Relaxed surfaces of Ga2Se5 (C2)

Miller indices refer to the conventional cell with roughly a = 12.5 Å, b = 3.8 Å, c = 9.2 Å, beta = 126.0°. A slab's termination, or an adsorbate's site, needn't be the most stable one. Unless it was free, the lattice is the bulk crystal's, which may come from another functional.

A (20-1) slab (6 Ga and 15 Se atoms), relaxed in r2SCAN+rVV10:
21
Lattice="3.8319 0 0 1.9159 7.4625 0 0 0 29.8406" pbc="T T F"
Se 3.729 2.181 6.97
Se 1.893 5.828 7.241
Ga 3.814 4.381 7.779
Se 2.199 1.517 8.754
Ga 1.9 6.115 9.705
Se 3.807 4.662 10.244
Se 3.737 0.849 10.533
Se 1.821 2.934 13.137
Se 3.786 6.592 13.422
Ga 1.88 5.135 13.953
Se 4.112 2.272 14.92
Ga 3.796 6.871 15.888
Se 1.87 5.414 16.418
Se 1.821 1.609 16.703
Se 3.737 3.694 19.307
Se 1.891 7.344 19.596
Ga 3.816 5.891 20.136
Se 2.199 3.026 21.086
Ga 3.814 0.162 22.062
Se 3.809 6.178 22.6
Se 3.729 2.363 22.871

A (10-1) slab (16 Ga and 40 Se atoms), relaxed in r2SCAN+rVV10:
56
Lattice="7.6637 0 0 0 10.2776 0 0 0 31.8593" pbc="T T F"
Se 1.862 0.182 7.443
Se 3.792 6.844 7.634
Se 7.617 6.85 7.638
Se 3.78 0.523 8.764
Se 7.635 0.533 8.799
Ga 1.88 6.016 8.935
Ga 5.712 6.01 8.939
Ga 3.801 8.554 9.436
Ga 7.602 8.555 9.443
Se 1.818 3.767 9.605
Se 5.649 3.765 9.613
Se 1.869 7.73 10.727
Se 5.698 7.707 10.757
Se 0.282 4.299 11.435
Se 4.104 4.299 11.439
Se 1.921 0.898 12.144
Se 5.752 0.885 12.134
Se 1.832 4.843 13.254
Se 5.661 4.846 13.252
Ga 0.017 0.048 13.437
Ga 3.836 0.048 13.437
Ga 1.924 2.596 13.942
Ga 5.756 2.6 13.932
Se 3.775 8.076 14.108
Se 7.608 8.076 14.108
Se 3.836 1.757 15.24
Se 7.655 1.756 15.24
Se 2.227 8.62 15.93
Se 6.059 8.618 15.93
Se 0.004 5.203 16.619
Se 3.823 5.203 16.619
Se 3.776 9.161 17.751
Se 7.607 9.162 17.751
Ga 1.924 4.36 17.928
Ga 5.756 4.364 17.917
Ga 0.004 6.912 18.422
Ga 3.849 6.912 18.422
Se 1.829 2.114 18.607
Se 5.664 2.117 18.605
Se 1.92 6.075 19.725
Se 5.753 6.062 19.715
Se 0.272 2.661 20.42
Se 4.114 2.661 20.425
Se 1.866 9.531 21.103
Se 5.701 9.508 21.132
Se 1.817 3.195 22.246
Se 5.65 3.193 22.255
Ga 3.77 8.682 22.416
Ga 7.632 8.684 22.424
Ga 1.88 0.95 22.92
Ga 5.711 0.944 22.924
Se 3.803 6.427 23.061
Se 7.611 6.437 23.095
Se 3.785 0.11 24.222
Se 7.624 0.116 24.225
Se 5.694 6.778 24.416

A (001) slab (8 Ga and 20 Se atoms), relaxed in r2SCAN+rVV10 with the first 6 atoms held:
28
Lattice="6.5046 0 0 2.2573 7.3237 0 0 0 28.7538" pbc="T T F"
Se 4.614 2.678 13.505
Se 5.742 6.34 13.505
Se 5.555 0.006 14.377
Se 6.684 3.668 14.377
Se 1.333 1.685 15.249
Se 2.462 5.346 15.249
Se 2.083 5.403 7.188
Se 2.714 3.233 7.832
Se 3.817 6.868 7.811
Se 4.707 0.596 9.906
Ga 1.712 3.51 9.933
Se 5.852 4.248 9.905
Ga 2.843 7.202 9.914
Se 1.49 1.582 11.447
Ga 5.619 2.316 11.415
Se 2.618 5.263 11.413
Ga 6.744 5.966 11.412
Ga 6.797 1.936 17.337
Se 4.428 2.693 17.306
Ga 7.931 5.61 17.342
Se 5.56 6.339 17.341
Se 0.066 0.019 18.848
Ga 4.207 0.762 18.823
Se 1.208 3.67 18.847
Ga 5.332 4.394 18.838
Se 3.209 1.04 20.925
Se 4.355 4.731 20.94
Se 6.092 6.19 21.565
